Relaxed structures: P4/mmm MnIr(112) on R-3 MnTiO3(10-14)

2 cells of MnIr(112) on 1 of MnTiO3(10-14), with [11-1] along [1-210]; the film is strained by −2.1% and −3.1% in the plane and +2.9% along its normal. The learned potential PET-MAD placed the film on the substrate, for up to three pairs of terminations. DFT then relaxed up to 6 Å on each side of the interface, with the rest of the substrate held and the rest of the film rigid, and the same atoms of each slab alone.

The interface (18 Ir, 32 Mn, 42 O and 14 Ti atoms), relaxed in r2SCAN+rVV10:
106
Lattice="5.113 0 0 0 7.5555 0 0 0 44.8" pbc="T T F"
O 1.53 0.276 6.963
O 4.293 1.34 7.617
O 0.657 5.157 7.654
Ti 0.183 6.928 7.935
Mn 0.107 3.09 8.083
Ti 2.657 0.873 8.239
Mn 2.469 4.791 8.507
O 3.449 6.571 8.547
O 1.964 2.699 8.608
O 1.034 7.467 9.448
O 4.101 3.838 9.562
O 3.276 1.127 10.309
O 1.705 4.784 10.376
Ti 2.577 2.808 10.603
Mn 2.579 6.68 10.618
Mn 0.014 0.623 11.042
Ti 0.009 4.409 11.049
O 0.872 2.477 11.318
O 4.415 6.118 11.344
O 3.574 3.412 12.087
O 1.557 7.299 12.264
O 4.236 0.664 12.999
O 0.68 4.62 12.958
Mn 0 2.523 13.332
Ti 0 6.348 13.272
Mn 2.557 4.114 13.705
Ti 2.557 0.289 13.764
O 3.433 5.972 14.038
O 1.876 2.017 14.079
O 0.999 6.893 14.773
O 4.114 3.204 15.027
O 3.237 0.525 15.721
O 1.679 4.124 15.762
Ti 2.557 2.253 16.035
Mn 2.557 5.983 16.095
Mn 0 0.018 16.468
Ti 0 3.749 16.527
O 0.877 1.877 16.801
O 4.433 5.477 16.842
O 3.556 2.798 17.536
O 1.557 6.664 17.79
O 4.236 0.029 18.525
O 0.68 3.985 18.484
Ti 0 5.713 18.798
Mn 0 1.887 18.858
Mn 2.557 3.479 19.231
Ti 2.557 7.209 19.291
O 1.876 1.381 19.605
O 3.433 5.337 19.564
O 1 6.258 20.284
O 4.115 2.549 20.58
O 3.242 7.453 21.234
O 1.679 3.472 21.294
Ti 2.555 1.612 21.582
Mn 2.581 5.315 21.576
Mn 5.11 6.963 21.964
Ti 0.022 3.059 22.072
O 0.869 1.24 22.31
O 4.45 4.808 22.331
O 3.514 2.153 23.128
O 1.557 6.073 23.18
O 0.669 3.317 24.045
O 4.205 6.944 23.991
Ti 5.059 5.049 24.229
Mn 4.899 1.253 24.506
Ti 2.483 6.602 24.685
Mn 2.514 2.758 24.933
O 3.365 4.704 24.947
O 1.693 0.762 25.08
O 1.061 5.676 25.571
Mn 1.349 1.025 27.003
Ir 3.903 1.132 27.058
Ir 3.76 4.768 27.109
Mn 1.221 4.836 27.199
Ir 0.055 2.919 28.411
Mn 2.618 2.923 28.39
Ir 0.033 6.743 28.388
Mn 2.639 6.74 28.383
Ir 1.421 1.046 29.708
Ir 1.409 4.826 29.749
Mn 3.968 4.834 29.693
Mn 3.983 1.044 29.788
Mn 0.231 2.939 31.064
Ir 2.779 2.943 31.073
Mn 0.223 6.713 31.055
Ir 2.773 6.71 31.073
Mn 1.581 1.049 32.396
Ir 4.138 1.049 32.396
Mn 1.581 4.827 32.396
Ir 4.138 4.827 32.396
Ir 0.392 2.938 33.749
Mn 2.949 2.938 33.749
Ir 0.392 6.716 33.749
Mn 2.949 6.716 33.749
Ir 1.76 1.049 35.102
Mn 4.316 1.049 35.102
Ir 1.76 4.827 35.102
Mn 4.316 4.827 35.102
Mn 0.57 2.938 36.455
Ir 3.127 2.938 36.455
Mn 0.57 6.716 36.455
Ir 3.127 6.716 36.455
Mn 1.938 1.049 37.809
Ir 4.494 1.049 37.809
Mn 1.938 4.827 37.809
Ir 4.494 4.827 37.809

The slab of R-3 MnTiO3(10-14) alone (14 Mn, 42 O and 14 Ti atoms), relaxed in r2SCAN+rVV10:
70
Lattice="5.113 0 0 0 7.5555 0 0 0 32" pbc="T T F"
O 1.53 0.276 6.685
O 4.293 1.34 7.338
O 0.657 5.157 7.375
Ti 0.183 6.928 7.657
Mn 0.107 3.09 7.805
Ti 2.657 0.873 7.961
Mn 2.469 4.791 8.229
O 1.964 2.699 8.33
O 3.449 6.571 8.269
O 1.034 7.467 9.169
O 4.101 3.838 9.284
O 3.276 1.127 10.03
O 1.705 4.784 10.097
Ti 2.577 2.808 10.324
Mn 2.579 6.68 10.34
Mn 0.014 0.623 10.764
Ti 0.009 4.409 10.771
O 0.872 2.477 11.04
O 4.415 6.118 11.066
O 3.574 3.412 11.809
O 1.557 7.299 11.985
O 4.236 0.664 12.721
O 0.68 4.62 12.679
Ti 0 6.348 12.994
Mn 0 2.523 13.053
Mn 2.557 4.114 13.426
Ti 2.557 0.289 13.486
O 1.876 2.017 13.8
O 3.433 5.972 13.759
O 0.999 6.893 14.495
O 4.114 3.204 14.748
O 3.237 0.525 15.443
O 1.679 4.124 15.484
Ti 2.557 2.253 15.757
Mn 2.557 5.983 15.817
Mn 0 0.018 16.189
Ti 0 3.749 16.249
O 0.877 1.877 16.522
O 4.433 5.477 16.564
O 3.556 2.798 17.258
O 1.557 6.664 17.511
O 4.236 0.029 18.247
O 0.68 3.985 18.206
Ti 0 5.713 18.52
Mn 0 1.887 18.58
Mn 2.557 3.479 18.953
Ti 2.557 7.209 19.012
O 1.876 1.381 19.327
O 3.433 5.337 19.285
O 1.001 6.256 20.006
O 4.105 2.585 20.27
O 1.671 3.496 21.018
O 3.239 7.454 20.953
Ti 2.556 1.616 21.26
Mn 2.556 5.34 21.321
Mn 5.088 6.919 21.686
Ti 5.1 3.155 21.775
O 0.862 1.233 21.978
O 4.419 4.859 22.073
O 3.56 2.146 22.768
O 1.524 6.09 22.947
O 0.61 3.317 23.749
O 4.194 6.946 23.849
Mn 0.074 1.182 23.943
Ti 5.006 5.117 24.126
Mn 2.492 2.844 24.387
Ti 2.367 6.585 24.478
O 1.917 0.824 24.749
O 3.361 4.647 24.758
O 1.01 5.696 25.425

The strained slab of P4/mmm MnIr(112) alone (18 Ir and 18 Mn atoms), relaxed in r2SCAN+rVV10:
36
Lattice="5.113 0 0 0 7.5555 0 0 0 24" pbc="T T F"
Mn 1.274 1.046 6.608
Mn 1.274 4.823 6.608
Ir 3.809 1.046 6.804
Ir 3.809 4.823 6.804
Ir 0.064 2.934 7.96
Mn 2.617 2.934 8.032
Ir 0.064 6.712 7.96
Mn 2.617 6.712 8.032
Ir 1.431 1.046 9.357
Mn 3.994 1.046 9.364
Ir 1.431 4.823 9.357
Mn 3.994 4.823 9.364
Mn 0.236 2.934 10.668
Ir 2.787 2.934 10.695
Mn 0.236 6.712 10.668
Ir 2.787 6.712 10.695
Mn 1.59 1.046 12
Ir 4.147 1.046 12
Mn 1.59 4.823 12
Ir 4.147 4.823 12
Ir 0.401 2.934 13.353
Mn 2.957 2.934 13.353
Ir 0.401 6.712 13.353
Mn 2.957 6.712 13.353
Ir 1.768 1.046 14.706
Mn 4.325 1.046 14.706
Ir 1.768 4.823 14.706
Mn 4.325 4.823 14.706
Mn 0.579 2.934 16.06
Ir 3.136 2.934 16.06
Mn 0.579 6.712 16.06
Ir 3.136 6.712 16.06
Mn 1.947 1.046 17.413
Ir 4.503 1.046 17.413
Mn 1.947 4.823 17.413
Ir 4.503 4.823 17.413
